Relaxed crystal structures

Zr2GaSb3 (P-4m2), relaxed in PBEsol:
{"group": "P-4m2", "cell": {"a": 3.892, "c": 8.666}, "sites": [["Zr", "2g", 0, 0.5, 0.2603], ["Ga", "1a", 0, 0, 0], ["Sb", "1b", 0.5, 0.5, 0], ["Sb", "2g", 0, 0.5, 0.6146]]}

ScZrSb (I4/mmm), no spin, relaxed in r2SCAN:
{"group": "I4/mmm", "cell": {"a": 4.169, "c": 15.925}, "sites": [["Zr", "4c", 0, 0.5, 0], ["Sc", "4e", 0, 0, 0.174], ["Sb", "4e", 0, 0, 0.3588]]}
